Relaxed structures: amorphous SiO2/HfO2 with an oxide layer of 50% Ba and 50% Gd

Each slab has the added oxide between SiO2 below and HfO2 above. Learned potentials melted, quenched and relaxed it. DFT then relaxed only its middle, for up to 12 steps.

A slab (Ba4Gd4Hf24O106Si24), relaxed in r2SCAN:
162
Lattice="10.5 0 0 0 10.5 0 0 0 30" pbc="T T F"
O 0.8 4.905 5.47
O 2.121 7.28 5.454
O 0.813 2.128 5.816
O 10.127 7.461 5.825
O 3.674 9.359 5.76
O 4.831 1.484 5.864
O 3.021 3.514 5.931
Si 0.868 6.426 6.038
O 6.137 9.443 6.095
Si 1.425 3.586 6.219
O 0.05 10.174 6.229
Si 4.831 10.38 6.338
Si 3.241 7.932 6.426
Si 4.372 2.923 6.62
O 5.405 4.219 6.604
O 4.287 6.705 6.611
O 6.742 6.724 6.847
Si 9.913 8.779 6.779
Si 0.687 0.964 6.966
O 8.355 8.876 7.009
Si 6.857 8.357 7.091
Si 5.452 5.758 7.218
O 2.126 0.716 7.708
O 1.055 6.288 7.657
O 1.073 3.748 7.794
O 2.691 8.242 7.944
O 4.603 10.493 7.93
O 10.264 1.556 8.189
O 4.023 2.496 8.163
O 0.096 8.623 8.241
Si 1.317 7.613 8.547
Si 3.498 0.993 8.561
O 6.269 8.581 8.577
O 5.309 5.519 8.824
Si 0.381 2.865 8.948
O 9.8 3.684 9.867
O 1.508 2.558 10.044
O 1.254 7.289 10.096
O 3.484 1.041 10.17
Si 6.195 8.783 10.191
Si 4.854 4.971 10.333
O 3.794 3.741 10.457
Ba 8.858 6.278 10.471
O 6.776 10.28 10.551
O 4.63 8.698 10.684
Si 2.921 2.444 10.82
O 7.033 7.647 10.902
O 9.702 1.42 11.023
O 6.201 4.378 11.021
O 4.129 6.164 11.126
Si 9.686 2.999 11.383
O 0.247 9.342 11.417
Si 1.013 7.873 11.647
Si 4.087 7.646 11.801
Si 10.025 0.15 12.04
O 8.409 3.765 12.003
Si 7.01 0.294 12.078
O 6.639 1.883 12.104
O 2.543 8.062 12.191
Si 6.789 3.497 12.291
O 0.019 6.85 12.326
O 2.67 2.239 12.404
O 0.305 3.332 12.504
O 8.529 10.447 12.616
O 0.578 0.763 13.113
O 6.067 9.957 13.07
O 4.975 7.624 13.153
Si 1.274 2.265 13.315
O 6.421 4.079 13.703
Si 6.193 8.512 13.876
O 7.614 7.805 14.064
Ba 8.998 5.689 14.464
O 1.452 2.447 14.851
Ba 3.14 0.075 14.968
O 5.672 8.83 15.355
O 5.444 1.661 15.751
O 2.522 8.207 15.816
Gd 5.789 3.832 15.897
O 9.958 7.348 16.029
Gd 4.502 7.212 16.331
O 4.101 5.088 16.393
O 7.889 4.051 16.482
Gd 7.992 8.277 16.548
Ba 9.73 2.11 16.609
O 6.859 6.446 16.881
Si 5.682 0.687 17.009
Hf 1.025 8.066 17.003
O 0.257 9.93 17.038
O 7.095 10.348 17.04
O 4.253 10.381 17.162
Hf 7.526 5.091 18.332
O 1.564 6.466 18.367
O 4.535 7.172 18.415
O 5.884 1.442 18.458
O 5.72 4.071 18.534
O 9.182 6.29 18.62
O 9.195 3.735 18.713
Gd 3.639 5.077 18.683
O 8.819 8.927 18.715
O 1.928 0.978 18.75
O 9.038 1.022 18.793
O 1.767 3.766 18.751
O 1.926 8.951 18.785
Hf 0.234 10.342 19.128
Hf 3.601 10.252 19.112
Hf 0.227 5.07 19.215
O 5.518 9.415 19.198
Hf 7.309 10.361 19.255
O 7.02 6.584 19.876
Hf 2.047 2.416 20.25
Hf 5.603 2.672 20.191
Hf 5.317 7.664 20.223
O 3.897 1.315 20.282
Hf 8.996 2.453 20.334
Hf 1.963 7.577 20.349
Hf 8.876 7.594 20.264
O 0.267 1.325 20.554
O 7.228 1.318 20.604
O 3.805 3.739 20.63
O 0.221 6.488 20.64
O 3.593 6.457 20.554
O 7.311 3.828 20.663
O 0.149 9.025 20.687
O 0.216 3.803 20.798
O 3.572 9.017 20.753
O 7.371 8.99 20.808
O 1.981 2.63 22.377
O 5.478 2.632 22.379
O 8.98 2.627 22.381
O 1.98 7.878 22.393
O 5.479 7.88 22.393
O 8.979 7.876 22.392
O 1.98 5.157 22.578
O 5.486 5.157 22.583
O 8.983 5.155 22.579
O 1.981 10.405 22.581
O 5.483 10.405 22.583
O 8.981 10.399 22.586
Hf 0.231 4.042 22.863
Hf 3.731 4.045 22.863
Hf 7.233 4.042 22.867
Hf 0.232 9.29 22.877
Hf 3.731 9.292 22.877
Hf 7.23 9.29 22.879
Hf 1.982 1.381 23.963
Hf 5.482 1.38 23.964
Hf 8.982 1.376 23.965
Hf 1.982 6.623 23.973
Hf 5.483 6.625 23.974
Hf 8.983 6.623 23.973
O 0.234 2.671 24.334
O 3.728 2.673 24.334
O 7.227 2.669 24.336
O 0.232 7.918 24.349
O 3.73 7.918 24.349
O 7.227 7.917 24.35
O 0.232 0.232 24.395
O 3.732 0.233 24.393
O 7.232 0.231 24.398
O 0.231 5.476 24.394
O 3.731 5.478 24.392
O 7.237 5.476 24.397

A slab (Ba4Gd4Hf24O106Si24), relaxed in r2SCAN:
162
Lattice="10.5 0 0 0 10.5 0 0 0 30" pbc="T T F"
O 8.537 1.519 5.448
O 7.627 9.33 5.484
O 7.318 6.586 5.55
O 8.149 4.062 5.723
O 9.685 7.836 5.68
O 0.241 3.421 5.791
O 1.026 5.926 5.954
Si 9.214 2.897 6.107
O 5.529 4.662 6.095
Si 8.112 7.9 6.114
Si 7.677 0.293 6.179
O 2.837 4.144 6.342
Si 7.079 5.138 6.285
Si 0.442 7.311 6.533
O 6.146 0.677 6.612
Si 1.261 4.443 6.592
O 1.574 8.473 6.799
Si 4.309 4.074 7.021
O 4.557 2.524 7.333
O 8.451 0.153 7.597
O 9.367 2.627 7.705
O 7.882 7.853 7.735
Si 5.653 1.527 7.931
O 7.405 5.312 7.876
O 10.353 6.924 7.984
O 3.285 7.091 8.097
O 0.984 4.418 8.212
Si 2.449 8.462 8.182
Si 8.473 1.536 8.465
O 7.002 2.208 8.535
O 4.376 4.827 8.455
O 3.362 9.729 8.53
Si 7.291 6.694 8.725
O 5.745 7.101 8.873
Si 4.351 6.326 9.031
O 5.154 0.788 9.251
Si 0.238 7.321 9.55
O 1.449 8.383 9.454
Si 0.799 4.408 9.8
Si 3.934 10.457 9.834
O 9.074 1.287 9.954
O 7.992 6.334 10.125
O 0.725 5.95 10.282
O 2.057 3.547 10.409
O 9.975 3.687 10.389
O 9.69 8.094 10.529
O 2.935 0.958 10.622
O 3.872 6.328 10.567
O 4.471 9.298 10.796
Si 9.667 2.264 11.12
O 7.094 8.502 11.122
Si 8.355 7.471 11.242
Si 2.156 2.199 11.295
O 0.648 1.677 11.647
Si 5.657 8.835 11.777
O 5.808 5.076 11.937
Si 4.585 6.055 12.011
O 8.777 2.365 12.438
O 5.023 7.566 12.584
O 5.988 10.207 12.61
O 2.978 2.631 12.665
O 8.597 7.002 12.749
O 3.405 5.428 12.982
Ba 7.32 4.301 13.547
Si 2.853 4.042 13.606
O 1.247 4.212 13.848
Si 6.417 10.392 14.149
Ba 9.589 1.093 14.429
O 6.442 1.484 14.595
O 7.76 9.603 14.638
Gd 3.979 1.381 14.803
O 3.682 3.55 14.906
Gd 8.672 7.344 14.914
O 5.115 9.787 14.951
O 9.603 5.235 15.155
O 6.861 6.527 15.24
Si 0.652 4.801 15.284
O 1.906 1.064 15.416
O 1.6 5.995 15.792
Ba 2.717 8.198 15.927
O 0.858 3.449 16.269
O 5.881 4.459 16.641
Si 1.28 1.902 16.689
O 4.696 0.965 16.93
Gd 6.338 9.551 16.895
O 10.411 1.102 16.976
Gd 6.389 2.434 17.146
O 4.849 7.755 17.059
O 7.852 0.741 17.173
Hf 6.346 6.279 17.16
O 7.96 7.92 17.355
Ba 3.262 4.539 17.619
O 2.325 1.994 17.932
Hf 9.248 0.948 18.643
O 2.333 6.712 18.606
O 7.542 5.573 18.674
O 2.699 9.603 18.698
O 10.397 9.574 18.782
Hf 3.849 0.853 18.874
O 4.989 2.601 18.912
O 5.08 6.234 18.945
O 5.238 9.664 18.916
O 10.272 2.805 18.988
O 7.744 2.572 19.091
O 10.075 6.185 19.066
Hf 3.821 7.899 19.219
Hf 9.086 8.04 19.161
Hf 9.014 4.374 19.472
O 8.028 10.04 19.552
O 2.157 4.392 20.086
Hf 1.248 6.231 20.308
O 2.451 1.054 20.401
O 7.555 7.729 20.41
Hf 1.239 9.702 20.358
Hf 1.185 2.696 20.453
Hf 6.219 2.833 20.492
Hf 6.376 6.023 20.45
Hf 6.423 9.523 20.531
O 2.403 7.983 20.729
O 10.376 0.888 20.807
O 5.398 0.902 20.855
O 7.625 4.406 20.889
O 5.096 7.917 20.91
O 10.364 8.026 20.865
O 5.102 4.422 20.959
O 10.334 4.428 20.994
O 6.293 2.677 22.548
O 6.29 9.688 22.546
O 1.045 2.672 22.569
O 1.044 6.177 22.571
O 6.291 6.181 22.55
O 1.045 9.679 22.57
O 3.761 6.181 22.748
O 3.761 9.68 22.75
O 3.764 2.679 22.752
O 9.018 2.674 22.756
O 9.018 6.178 22.759
O 9.018 9.677 22.754
Hf 4.881 0.93 23.031
Hf 4.88 4.43 23.031
Hf 4.878 7.932 23.029
Hf 10.136 0.925 23.051
Hf 10.133 4.425 23.053
Hf 10.134 7.928 23.053
Hf 7.541 2.675 24.137
Hf 7.541 6.178 24.137
Hf 7.541 9.679 24.135
Hf 2.3 2.676 24.15
Hf 2.3 6.178 24.151
Hf 2.3 9.678 24.151
O 1.005 0.93 24.528
O 6.249 0.934 24.507
O 1.003 4.427 24.527
O 6.248 4.432 24.505
O 1.004 7.929 24.528
O 6.248 7.937 24.5
O 3.449 0.927 24.568
O 8.691 0.924 24.569
O 3.447 4.429 24.566
O 8.687 4.425 24.569
O 3.448 7.928 24.567
O 8.688 7.928 24.57

A slab (Ba4Gd4Hf24O106Si24), relaxed in r2SCAN:
162
Lattice="10.5 0 0 0 10.5 0 0 0 29" pbc="T T F"
O 0.289 7.352 5.113
O 8.168 8.371 5.112
O 5.524 9.154 5.243
O 7.539 0.433 5.271
O 8.546 5.795 5.321
O 2.95 8.216 5.318
O 7.878 3.098 5.647
Si 9.219 7.242 5.646
Si 7.068 9.426 5.713
O 3.415 0.221 5.973
O 9.895 1.526 6.04
O 10.325 4.081 6.018
Si 1.636 7.568 6.039
Si 4.06 9.236 5.972
Si 8.265 1.59 6.148
Si 8.732 4.411 6.139
O 1.94 2.366 6.167
Si 0.412 2.685 6.583
O 2.099 6.208 6.812
Si 2.875 1.327 7.017
O 1.203 8.597 7.229
O 9.375 7.399 7.263
O 7.112 9.356 7.345
O 4.313 8.902 7.524
O 7.849 1.303 7.727
O 4.19 2.051 7.663
O 8.316 4.594 7.683
Si 10.303 8.498 8.027
O 9.588 9.929 7.977
O 1.874 0.763 8.207
O 0.317 2.795 8.212
O 5.764 4.244 8.212
O 3.12 4.274 8.237
O 6.438 6.767 8.18
Si 2.657 5.803 8.287
Si 8.041 10.284 8.313
Si 7.007 5.221 8.5
Si 5.098 7.752 8.524
Si 4.426 3.384 8.566
O 3.954 6.67 8.743
Si 1.043 1.761 9.197
O 1.55 5.978 9.48
O 0.065 8.09 9.583
O 7.599 10.179 9.802
O 7.43 4.981 10.043
O 5.314 8.381 10.017
O 10.434 1.018 10.127
O 1.899 2.658 10.227
O 4.484 3.057 10.156
Si 0.534 6.788 10.472
O 9.675 5.976 10.789
O 9.672 3.454 10.91
Si 3.227 2.657 11.139
Si 8.658 4.761 11.083
Si 7.476 0.115 11.326
Si 9.822 1.91 11.335
O 3.431 1.093 11.515
Si 4.938 7.902 11.541
O 5.973 0.55 11.633
O 8.319 1.437 11.699
O 4.016 6.628 11.702
O 1.099 7.106 11.982
O 8.084 9.373 12.133
O 4.262 9.196 12.332
Si 4.539 0.31 12.382
O 3.214 3.657 12.395
O 6.289 7.553 12.387
O 8.061 4.58 12.554
O 0.247 1.725 12.658
Si 7.351 8.422 13.225
Gd 3.017 5.69 13.289
Ba 5.947 3.288 13.375
O 4.662 0.91 13.848
Gd 0.368 8.207 13.8
O 8.523 7.489 13.865
O 1.643 10.083 13.855
Si 0.495 0.709 13.965
Ba 9.837 3.928 14.197
O 9.658 10.303 14.168
O 6.688 9.306 14.396
O 4.741 5.404 14.714
O 2.277 7.294 14.893
O 0.647 1.814 15.136
Ba 4.027 9.41 15.206
O 10.38 6.335 15.263
O 7.923 2.203 15.481
Gd 8.036 0.013 15.682
O 2.406 4.45 15.683
O 7.907 4.879 15.778
Hf 8.44 6.828 15.808
O 5.282 2.995 16.266
O 9.224 8.698 16.376
Hf 4.252 4.752 16.451
Hf 1.455 6.388 16.507
O 6.733 7.429 16.64
Gd 1.526 2.534 16.921
Hf 7.27 3.37 16.855
O 2.99 0.789 17.038
O 6.107 0.195 17.384
O 0.647 4.767 17.526
O 9.541 0.559 17.609
O 1.017 8.011 17.696
Hf 4.594 1.557 17.82
O 3.076 5.955 17.831
O 5.997 5.125 17.905
O 8.961 6.431 17.883
O 3.39 3.274 18.112
Hf 9.893 9.141 18.171
O 8.74 3.286 18.366
Hf 6.933 7.041 18.502
O 6.22 2.591 18.662
Hf 9.752 4.953 18.96
O 8.059 8.729 18.962
O 5.475 8.285 19.054
O 0.74 3.022 19.275
Hf 2.434 4.611 19.3
Ba 2.885 8.756 19.322
Hf 6.407 10.055 19.256
Hf 9.727 1.592 19.364
O 4.592 0.488 19.647
O 0.478 0.036 19.686
Hf 6.063 4.192 19.697
O 7.698 5.441 19.908
O 0.874 5.721 19.949
O 7.945 0.707 19.968
O 4.305 5.057 20.031
O 2.612 1.972 21.56
O 6.109 1.969 21.559
O 9.612 1.967 21.559
O 2.605 7.22 21.555
O 6.111 7.217 21.557
O 9.614 7.217 21.557
O 9.611 4.689 21.746
O 6.111 9.942 21.749
O 9.611 9.941 21.748
O 2.61 4.694 21.75
O 6.112 4.692 21.75
O 2.612 9.946 21.751
Hf 0.862 0.562 22.042
Hf 4.362 0.562 22.043
Hf 7.862 0.559 22.041
Hf 0.86 5.811 22.039
Hf 4.361 5.809 22.038
Hf 7.863 5.809 22.039
Hf 2.611 3.226 23.143
Hf 6.111 3.224 23.142
Hf 9.611 3.225 23.141
Hf 2.61 8.474 23.139
Hf 6.111 8.474 23.139
Hf 9.611 8.474 23.14
O 0.861 1.934 23.514
O 4.362 1.935 23.515
O 7.861 1.933 23.511
O 0.861 7.183 23.513
O 4.357 7.184 23.506
O 7.863 7.183 23.509
O 0.859 4.376 23.568
O 4.36 4.376 23.568
O 7.863 4.375 23.569
O 0.86 9.625 23.569
O 4.362 9.624 23.568
O 7.86 9.624 23.568

A slab (Ba4Gd4Hf24O106Si24), relaxed in r2SCAN:
162
Lattice="10.5 0 0 0 10.5 0 0 0 30" pbc="T T F"
O 8.62 4.161 5.42
O 5.714 4.137 5.613
O 0.747 5.16 5.578
O 2.702 7.331 5.706
O 5.277 7.773 5.892
O 3.892 2.138 6.04
O 7.341 6.293 6.029
Si 7.195 4.681 6.091
Si 10.064 4.243 6.24
O 3.81 9.864 6.218
O 3.202 4.806 6.329
Si 2.022 5.938 6.295
Si 4.367 3.67 6.463
Si 3.845 8.242 6.46
O 0.061 2.708 6.589
Si 6.628 7.547 6.746
O 7.486 8.92 6.678
O 9.301 0.423 6.859
Si 3.911 0.792 6.998
Si 8.727 9.537 7.51
O 7.202 4.192 7.629
O 9.757 8.275 7.592
Si 9.943 1.676 7.713
O 9.688 4.899 7.691
O 1.394 6.51 7.678
O 2.667 0.768 8.009
O 5.21 1.019 7.994
O 4.679 3.568 8.052
O 3.847 7.892 8.064
O 6.277 7.185 8.313
Si 0.535 7.675 8.398
Si 8.517 4.153 8.548
O 1.433 8.998 8.642
O 8.979 2.593 8.665
O 0.371 0.977 8.845
Si 1.675 0.043 9.046
Si 5.148 2.332 8.981
O 8.257 10.079 8.96
Si 4.896 7.31 9.171
O 6.463 2.513 9.853
O 0.118 7.177 9.863
O 3.9 2.177 10.102
O 8.517 4.59 10.102
O 4.669 6.023 10.154
O 4.828 8.556 10.229
O 2.404 0.2 10.474
Si 8.494 10.051 10.573
O 9.889 0.139 11.036
O 2.318 8.022 11.142
O 7.242 0.365 11.246
Si 1 7.058 11.229
Si 6.633 1.858 11.343
Gd 2.427 3.76 11.285
O 8.366 8.584 11.301
O 1.414 5.558 11.431
Si 3.59 1.016 11.459
Si 8.97 3.859 11.513
Si 3.79 8.543 11.493
O 10.398 3.108 11.596
Si 4.899 5.947 11.818
O 7.758 2.822 12.018
O 5.204 1.58 12.068
O 6.469 5.825 12.186
O 3.927 9.995 12.19
O 2.489 1.838 12.377
O 4.047 4.735 12.377
O 0.097 7.607 12.445
O 4.458 7.405 12.497
O 8.934 5.052 12.614
Gd 0.205 1.167 12.712
Si 9.205 8.36 12.689
Si 7.686 5.845 13.252
O 8.19 7.394 13.57
O 9.461 9.678 13.56
Ba 5.948 10.012 13.984
O 9.63 1.462 14.615
O 7.332 5.374 14.731
O 3.985 0.447 15.283
O 5.114 3.036 15.38
Ba 4.549 5.416 15.494
Hf 9.578 10.201 15.628
O 10.269 8.21 15.868
Ba 7.954 3.055 15.996
O 7.662 9.262 15.982
Si 4.742 1.662 16.101
Gd 8.264 7.068 16.137
O 6.274 0.993 16.333
O 2.738 8.187 16.263
O 0.691 0.147 16.768
O 2.404 5.514 16.883
Hf 1.226 7.241 16.954
O 9.905 5.937 17.174
Gd 2.818 10.195 17.163
O 8.853 0.718 17.32
O 6.648 6.062 17.285
O 3.941 1.619 17.506
Hf 6.995 10.311 17.793
O 4.7 4.08 18.234
O 1.033 8.731 18.437
O 5.186 9.373 18.454
O 1.014 3.741 18.594
O 8.484 9.059 18.568
Hf 10.301 10.483 18.649
O 8.214 4.122 18.679
Hf 2.919 4.85 18.699
Hf 10.048 5.117 18.958
Hf 6.157 5.199 18.965
O 7.024 1.327 19.196
O 1.448 6.275 19.158
O 1.65 0.857 19.278
O 4.274 6.333 19.346
O 9.749 1.48 19.897
Ba 4.577 1.653 19.952
O 6.664 6.86 20.017
Hf 4.895 8.13 20.044
O 9.694 6.724 20.125
Hf 1.056 2.526 20.187
Hf 8.11 2.7 20.151
Hf 1.114 7.901 20.253
Hf 8.205 8.089 20.276
O 2.766 3.71 20.532
O 6.495 3.867 20.647
O 2.982 8.777 20.601
O 9.935 3.88 20.702
O 10.073 9.242 20.659
O 6.508 9.252 20.762
O 1.206 2.661 22.32
O 4.705 2.666 22.318
O 8.213 2.661 22.32
O 1.21 7.91 22.328
O 4.709 7.914 22.326
O 8.218 7.909 22.329
O 1.208 5.188 22.521
O 4.709 5.192 22.513
O 8.21 5.189 22.517
O 1.205 10.438 22.523
O 4.707 10.44 22.517
O 8.21 10.436 22.522
Hf 2.959 4.078 22.802
Hf 6.458 4.079 22.801
Hf 9.959 4.076 22.806
Hf 2.956 9.326 22.81
Hf 6.457 9.327 22.81
Hf 9.959 9.324 22.814
Hf 1.206 1.415 23.908
Hf 4.706 1.416 23.902
Hf 8.207 1.413 23.906
Hf 1.209 6.661 23.912
Hf 4.711 6.662 23.908
Hf 8.212 6.66 23.911
O 2.957 0.27 24.332
O 6.455 0.269 24.33
O 9.956 0.268 24.336
O 2.956 2.711 24.276
O 6.455 2.709 24.272
O 9.957 2.709 24.282
O 2.962 5.515 24.329
O 6.459 5.516 24.329
O 9.958 5.514 24.334
O 2.958 7.958 24.284
O 6.46 7.958 24.282
O 9.962 7.956 24.291

A slab (Ba4Gd4Hf24O106Si24), relaxed in r2SCAN:
162
Lattice="10.5 0 0 0 10.5 0 0 0 29" pbc="T T F"
O 6.755 5.609 5.086
O 3.919 6.022 5.076
O 9.316 6.219 5.093
O 10.026 8.776 5.092
O 8.464 3.611 5.26
O 1.366 6.71 5.259
O 8.96 0.891 5.475
Si 8.218 5.173 5.659
Si 10.4 7.28 5.66
O 2.693 2.35 5.773
O 5.055 3.831 5.827
Si 5.292 5.45 5.759
O 0.951 0.298 5.94
Si 9.948 10.167 5.943
Si 2.692 6.386 6.11
Si 8.991 2.382 6.179
Si 4.161 2.634 6.445
O 4.995 1.237 6.467
Si 1.38 1.749 6.538
O 0.071 2.704 6.452
O 3.12 7.67 7.004
O 5.401 6.365 7.126
O 5.299 9.043 7.078
O 2.547 5.173 7.203
O 8.339 5.241 7.278
O 10.437 7.407 7.291
O 9.418 9.768 7.441
O 8.08 2.36 7.533
Si 5.199 0.071 7.593
Si 4.609 7.704 7.661
O 3.86 3.095 7.967
O 1.715 1.569 8.102
O 6.625 0.3 8.301
Si 9.597 8.398 8.291
Si 3.162 4.442 8.531
O 3.906 0.121 8.572
O 8.208 7.57 8.56
Si 8.342 5.941 8.719
Si 7.637 1.478 8.849
Si 2.994 1.407 9.054
O 4.881 7.657 9.249
O 4.334 5.194 9.31
O 6.879 5.614 9.361
O 2.086 4.009 9.596
O 10.483 8.684 9.568
O 8.938 0.925 9.66
O 9.457 5.524 9.777
Si 5.465 6.193 9.82
O 6.788 2.324 9.957
O 3.056 1.534 10.589
Si 9.473 0.93 11.227
Si 0.174 8.678 11.193
Si 9.49 5.753 11.417
O 5.483 6.527 11.379
O 0.24 1.782 11.632
Si 6.657 1.932 11.566
O 1.694 8.753 11.602
Gd 1.958 3.194 11.723
O 10.116 7.228 11.718
O 9.638 9.866 11.695
Ba 4.192 9.273 11.752
O 5.867 0.603 11.883
O 10.434 4.621 12.03
O 7.985 5.826 12.025
O 8.243 1.66 12.082
O 6.186 3.202 12.417
O 3.783 4.264 12.538
Si 6.613 6.507 12.595
Ba 1.924 6.374 13.112
O 6.623 7.957 13.217
Si 5.147 4.047 13.35
O 5.947 5.458 13.647
Gd 9.833 3.034 13.801
O 1.554 3.292 14.002
O 3.497 8.336 14.113
Ba 7.393 10.297 14.099
O 9.742 0.813 14.824
O 5.038 3.404 14.857
O 0.007 5.247 14.851
O 0.915 8.007 14.948
O 8.325 3.15 15.295
Si 2.422 8.585 15.28
O 3.364 5.335 15.458
O 8.809 8.569 15.494
O 1.992 10.142 15.511
Ba 5.504 7.239 15.735
Hf 1.481 4.333 15.813
Hf 10.345 9.707 15.809
Si 4.313 4.157 16.126
Gd 9.54 6.622 16.262
O 7.438 0.655 16.495
O 0.446 2.786 16.494
O 3.136 3.244 16.749
O 2.917 7.908 16.666
Hf 8.934 2.052 16.754
O 7.517 6.067 16.828
Gd 2.153 1.325 16.868
O 10.406 0.467 17.385
O 5.243 4.655 17.375
O 0.93 5.431 17.561
O 0.162 8.129 17.722
O 5.838 8.73 17.764
O 4.83 0.919 18.023
O 8.934 3.91 18.102
Hf 6.797 0.026 18.252
Hf 2.083 7.482 18.447
Hf 7.32 5.097 18.489
O 8.446 1.375 18.78
O 1.966 0.928 18.92
O 3.632 6.354 19.012
O 8.162 9.208 19.027
Hf 10.414 4.756 19.219
O 3.183 8.975 19.229
O 8.88 6.183 19.277
Hf 10.366 1.037 19.395
Hf 4.988 8.077 19.405
Hf 4.511 4.457 19.462
Hf 9.621 8.132 19.508
Hf 3.818 0.839 19.64
O 6.276 3.604 19.605
O 3.574 2.835 19.776
O 6.083 6.321 19.827
O 0.496 2.947 19.894
O 0.854 6.552 19.925
O 0.381 9.722 20.011
O 5.678 9.963 20.028
O 4.742 1.145 21.567
O 9.992 1.15 21.564
O 4.745 4.646 21.567
O 9.995 4.652 21.566
O 9.999 8.144 21.567
O 4.747 8.151 21.57
O 2.017 1.145 21.76
O 7.266 1.146 21.764
O 2.02 4.646 21.762
O 7.27 4.647 21.761
O 2.025 8.145 21.761
O 7.272 8.144 21.763
Hf 0.903 2.896 22.048
Hf 0.905 9.894 22.047
Hf 6.152 2.897 22.051
Hf 0.905 6.397 22.051
Hf 6.156 6.396 22.051
Hf 6.153 9.895 22.052
Hf 3.488 1.144 23.149
Hf 8.737 1.146 23.149
Hf 3.488 4.643 23.151
Hf 8.74 4.646 23.15
Hf 3.491 8.145 23.152
Hf 8.742 8.145 23.151
O 4.779 2.895 23.519
O 10.03 2.898 23.517
O 4.782 6.393 23.52
O 10.033 6.396 23.523
O 4.782 9.897 23.525
O 10.032 9.898 23.515
O 2.339 2.893 23.577
O 7.589 2.898 23.578
O 2.341 6.396 23.581
O 7.593 6.395 23.58
O 2.34 9.894 23.576
O 7.591 9.894 23.577

A slab (Ba4Gd4Hf24O106Si24), relaxed in r2SCAN:
162
Lattice="10.5 0 0 0 10.5 0 0 0 29" pbc="T T F"
O 9.346 1.275 5.147
O 10.116 6.56 5.133
O 10.09 9.16 5.063
O 9.196 4.045 5.279
O 2.081 8.043 5.373
Si 0.441 7.893 5.645
O 7.469 5.895 5.813
Si 9.2 10.285 5.839
Si 9.087 5.543 5.924
O 7.614 9.796 5.936
O 4.703 9.292 5.963
O 5.853 1.203 6.13
Si 9.341 2.633 6.068
O 4.55 5.86 6.12
Si 3.198 8.731 6.445
Si 6.062 10.117 6.475
O 5.995 3.833 6.59
Si 6.083 5.442 6.587
O 8.076 2.392 7.048
O 0.166 2.857 6.97
O 2.293 9.936 7.039
Si 6.465 2.39 7.073
O 10.027 10.475 7.244
Si 3.392 6.002 7.321
O 0.282 7.858 7.286
O 1.754 5.787 7.388
O 9.614 5.577 7.501
O 3.493 7.612 7.598
Si 1.002 10.329 7.939
O 6.267 6.156 8.03
Si 0.398 6.431 8.097
O 6.15 9.936 8.091
O 3.85 4.76 8.291
O 1.461 1.271 8.52
Si 0.568 2.601 8.512
O 6.029 2.026 8.59
O 1.461 3.799 9.11
Si 6.322 0.551 9.244
O 0.972 9.396 9.249
O 9.737 2.426 9.421
Si 2.947 4.208 9.623
O 0.532 6.46 9.644
Si 6.661 6.606 9.576
O 7.835 0.526 9.816
O 8.097 7.222 9.914
O 5.273 0.002 10.342
O 5.629 7.717 10.348
O 3.436 2.857 10.43
Si 8.751 1.699 10.459
O 6.53 5.225 10.503
Si 1.81 9.468 10.599
O 3.279 8.729 10.666
O 2.918 5.389 10.756
Si 4.848 9.046 10.922
O 2.254 0.459 11.028
O 7.644 2.769 10.989
Gd 9.824 7.001 11.238
Si 7.458 4.291 11.48
Si 2.759 1.912 11.596
O 9.615 1.016 11.654
O 0.904 8.703 11.693
O 8.863 4.954 11.832
O 1.307 2.514 12.115
Si 2.859 5.674 12.355
O 5.154 9.248 12.534
Si 0.181 1.531 12.801
O 1.243 6.07 12.768
O 3.703 1.669 12.859
O 3.623 7.009 12.92
O 6.738 4.262 12.962
Ba 6.414 6.957 13.049
O 3.524 4.495 13.219
Gd 2.318 8.781 13.414
O 0.832 0.288 13.617
O 9.363 6.81 13.632
O 9.799 2.402 13.847
Gd 5.157 2.972 13.955
Si 0.317 6.438 14.171
Si 5.415 9.804 14.15
O 5.84 0.854 14.284
Gd 8.848 4.264 14.275
O 6.639 8.89 14.679
O 3.965 9.461 14.848
O 1.093 7.693 14.86
O 0.305 5.1 15.05
Ba 8.301 0.638 15.195
Ba 2.528 1.161 15.311
Ba 3.12 5.766 15.529
O 7.381 3.339 15.61
O 3.901 3.308 15.775
O 9.283 2.113 17.385
O 9.101 9.894 17.441
O 5.657 2.15 17.528
O 5.603 4.676 17.535
O 2.202 7.449 17.516
O 5.596 7.42 17.462
O 9.121 7.437 17.501
O 2.147 9.944 17.493
O 2.04 2.193 17.552
Hf 7.365 3.376 17.633
O 9.169 4.621 17.565
O 2.115 4.666 17.624
O 5.659 9.894 17.596
Hf 3.955 3.315 17.804
Hf 0.389 8.534 17.855
Hf 3.925 8.64 17.921
Hf 7.352 8.562 17.888
Hf 0.36 3.375 17.977
Hf 5.688 0.796 19.043
Hf 9.153 0.759 18.994
Hf 5.638 5.985 19.041
Hf 9.1 5.994 19.026
Hf 2.119 0.766 19.055
Hf 2.17 6.03 19.088
O 3.879 1.826 19.238
O 7.464 1.876 19.153
O 0.393 7.124 19.256
O 7.362 7.15 19.288
O 3.911 7.16 19.314
O 0.362 1.893 19.369
O 7.378 4.635 19.446
O 0.378 9.825 19.433
O 0.365 4.631 19.537
O 3.902 4.627 19.499
O 3.86 9.845 19.511
O 7.433 9.841 19.482
O 2.135 0.51 21.16
O 5.647 0.505 21.165
O 9.147 0.509 21.162
O 2.13 5.758 21.157
O 5.646 5.754 21.159
O 9.134 5.76 21.16
O 5.639 3.228 21.349
O 2.141 8.484 21.347
O 2.136 3.234 21.351
O 9.136 3.233 21.353
O 5.644 8.481 21.352
O 9.142 8.483 21.357
Hf 3.887 4.348 21.638
Hf 0.385 4.352 21.641
Hf 7.387 4.351 21.643
Hf 0.392 9.604 21.644
Hf 3.892 9.6 21.644
Hf 7.394 9.6 21.646
Hf 2.136 1.767 22.742
Hf 5.64 1.767 22.744
Hf 9.139 1.767 22.743
Hf 2.138 7.018 22.737
Hf 5.641 7.014 22.741
Hf 9.14 7.014 22.745
O 0.392 0.476 23.118
O 3.889 0.475 23.111
O 7.395 0.476 23.115
O 0.385 5.726 23.113
O 3.888 5.725 23.103
O 7.389 5.725 23.116
O 0.387 2.918 23.17
O 3.888 2.916 23.169
O 7.385 2.918 23.172
O 0.394 8.167 23.17
O 3.889 8.165 23.169
O 7.389 8.166 23.174
